Relaxed structures: Amm2 BaTiO3(010) on I-42d CuInS2(110)

2 cells of BaTiO3(010) on 1 of CuInS2(110), with [10-1] along [1-11]; the film is strained by −2.1% and −2.3% in the plane and +1.5% along its normal. The learned potential PET-MAD placed the film on the substrate, for up to three pairs of terminations. DFT then relaxed up to 6 Å on each side of the interface, with the rest of the substrate held and the rest of the film rigid, and the same atoms of each slab alone.

The interface (14 Ba, 12 Cu, 12 In, 42 O, 24 S and 14 Ti atoms), relaxed in r2SCAN+rVV10:
118
Lattice="6.7768 0 0 -2.3177 6.3681 0 0 0 56" pbc="T T F"
S 1.046 3.769 6.773
S 5.702 0.843 6.897
In 1.35 5.997 7.505
Cu -0.854 2.984 7.573
Cu 2.058 3.312 8.755
S 4.342 3.916 8.842
In 0.067 0.03 8.922
S 2.329 0.976 9.062
S 1.138 4.064 10.748
In 5.593 3.179 10.857
Cu 1.089 6.367 10.857
S 5.591 0.704 10.982
S 2.187 0.704 12.694
Cu 0 0 12.806
In 2.23 3.184 12.806
S 4.546 4.072 12.919
S 5.705 0.888 14.637
In 3.388 0 14.75
Cu -1.159 3.184 14.75
S 1.028 3.888 14.863
S 4.416 3.888 16.581
In 0 0 16.694
Cu 2.23 3.184 16.694
S 2.316 0.888 16.806
S 1.157 4.072 18.524
Cu 3.388 0 18.637
In -1.159 3.184 18.637
S 5.575 0.704 18.75
S 2.187 0.704 20.468
Cu 0 0 20.581
In 2.23 3.184 20.581
S 4.546 4.072 20.693
S 5.705 0.888 22.411
In 3.388 0 22.524
Cu -1.159 3.184 22.524
S 1.028 3.888 22.637
S 4.408 3.875 24.341
Cu 2.228 3.183 24.464
In -2.306 6.35 24.454
S 2.314 0.902 24.586
S 1.115 4.142 26.227
In -1.129 3.143 26.369
Cu 3.308 0.048 26.492
S 5.554 0.683 26.512
Cu -1.893 6.247 27.796
S 4.509 4.08 28.345
S 2.323 0.849 28.392
In 2.02 3.362 28.378
O 0.227 2.612 29.545
O 2.156 5.262 29.553
Ba 4.599 1.565 30.408
O 0.021 0.02 30.818
Ba -0.111 4.883 30.754
Ti 1.042 1.716 30.889
O 2.475 3.046 30.854
Ti 3.253 4.867 30.933
O 2.339 0.766 32.228
O 4.58 3.956 32.208
O 0.062 2.404 32.261
O 2.252 5.549 32.271
Ba 0.005 0.04 33.704
Ti 3.334 0.09 33.658
O 4.57 1.588 33.668
Ba 2.245 3.209 33.7
Ti 5.564 3.255 33.654
O 0.012 4.777 33.671
O 2.308 0.803 35.068
O 0.037 2.39 35.143
O 4.538 3.983 35.057
O 2.268 5.575 35.147
O 0.071 0.008 36.542
Ti 1.042 1.648 36.543
Ba 4.503 1.626 36.542
O 2.3 3.192 36.542
Ba -0.044 4.81 36.542
Ti 3.272 4.832 36.543
O 2.336 0.797 38.001
O 0.063 2.387 37.961
O 4.566 3.981 38.001
O 2.293 5.571 37.961
Ba 0 0.034 39.418
Ti 3.316 0.056 39.419
O 4.574 1.6 39.418
Ba 2.229 3.218 39.418
Ti 5.545 3.24 39.419
O 0.027 4.785 39.418
O 2.337 0.795 40.837
O 4.566 3.979 40.837
O 0.063 2.389 40.876
O 2.292 5.573 40.876
O 0.071 0.008 42.293
Ti 1.042 1.648 42.295
Ba 4.503 1.626 42.294
O 2.3 3.192 42.293
Ba -0.044 4.81 42.294
Ti 3.272 4.832 42.295
O 0.063 2.387 43.712
O 2.293 5.571 43.712
O 2.336 0.797 43.752
O 4.566 3.981 43.752
Ba 0.02 0.031 45.133
Ba 2.25 3.215 45.133
Ti 3.331 0.081 45.187
O 4.578 1.597 45.176
Ti 5.56 3.264 45.187
O 0.031 4.781 45.176
O 2.377 0.76 46.633
O 0.054 2.39 46.553
O 4.607 3.944 46.633
O 2.283 5.574 46.553
Ti 0.978 1.739 47.96
Ti 3.208 4.923 47.96
O 2.401 3.114 48.07
O -2.147 6.298 48.07
Ba 4.538 1.617 48.184
Ba -0.009 4.801 48.184
O -0.001 2.422 49.235
O 2.229 5.607 49.235

The strained slab of Amm2 BaTiO3(010) alone (14 Ba, 42 O and 14 Ti atoms), relaxed in r2SCAN+rVV10:
70
Lattice="6.7768 0 0 -2.3177 6.3681 0 0 0 33.6" pbc="T T F"
O -0.049 2.454 6.992
O 2.18 5.638 6.993
Ba 4.499 1.642 8.057
O 2.362 3.139 8.149
Ba -0.049 4.826 8.057
O -2.185 6.323 8.149
Ti 0.939 1.762 8.25
Ti 3.168 4.947 8.25
O 2.341 0.782 9.583
O 4.57 3.966 9.584
O 0.019 2.407 9.669
O 2.249 5.591 9.669
Ti 3.296 0.104 11.036
O 4.542 1.615 11.042
Ti 5.526 3.288 11.036
O -0.005 4.799 11.042
Ba -0.014 0.052 11.075
Ba 2.216 3.237 11.075
O 2.279 0.828 12.441
O 4.508 4.012 12.442
O 0.012 2.415 12.53
O 2.242 5.599 12.53
O 0.044 0.032 13.923
Ba 4.476 1.65 13.924
Ti 1.015 1.672 13.924
O 2.273 3.217 13.923
Ba -0.071 4.834 13.924
Ti 3.245 4.856 13.924
O 0.036 2.411 15.342
O 2.265 5.595 15.342
O 2.309 0.821 15.382
O 4.539 4.005 15.382
Ti 3.289 0.08 16.8
Ba 6.75 0.058 16.799
O 4.547 1.624 16.799
Ba 2.202 3.242 16.799
Ti 5.518 3.264 16.8
O 0 4.809 16.799
O 2.31 0.819 18.218
O 4.539 4.003 18.218
O 0.036 2.413 18.257
O 2.265 5.597 18.257
O 0.044 0.032 19.675
Ba 4.476 1.65 19.675
Ti 1.015 1.672 19.676
O 2.273 3.217 19.675
Ba -0.071 4.834 19.675
Ti 3.245 4.856 19.676
O 2.309 0.821 21.133
O 0.036 2.411 21.093
O 4.539 4.005 21.133
O 2.265 5.595 21.093
Ba -0.007 0.055 22.514
Ba 2.223 3.239 22.514
Ti 3.304 0.104 22.569
O 4.551 1.621 22.557
Ti 5.533 3.289 22.569
O 0.004 4.805 22.557
O 0.027 2.414 23.935
O 2.256 5.598 23.935
O 2.35 0.784 24.014
O 4.58 3.968 24.014
Ti 0.951 1.763 25.341
Ti 3.18 4.947 25.341
O 2.374 3.138 25.451
O -2.174 6.322 25.451
Ba 4.511 1.641 25.566
Ba -0.036 4.825 25.566
O -0.028 2.447 26.616
O 2.202 5.631 26.616
